Relaxed crystal structures

BaCa2RuO5 (Immm), relaxed in r2SCAN:
{"group": "Immm", "cell": {"a": 3.872, "b": 5.803, "c": 11.128}, "sites": [["Ba", "2a", 0, 0, 0], ["Ca", "4j", 0.5, 0, 0.2878], ["Ru", "2c", 0.5, 0.5, 0], ["O", "2d", 0.5, 0, 0.5], ["O", "8l", 0, 0.2356, 0.3661]]}

SrCaRu2O6 (Pmc21), relaxed in r2SCAN:
{"group": "Pmc2_1", "cell": {"a": 7.783, "b": 5.461, "c": 5.535}, "sites": [["Sr", "2a", 0, 0.2424, 0], ["Ca", "2b", 0.5, 0.2596, 0.0871], ["Ru", "4c", 0.2547, 0.2485, 0.5374], ["O", "2a", 0, 0.3121, 0.5435], ["O", "2b", 0.5, 0.1644, 0.515], ["O", "4c", 0.2209, 0.043, 0.2457], ["O", "4c", 0.297, 0.4565, 0.8293]]}
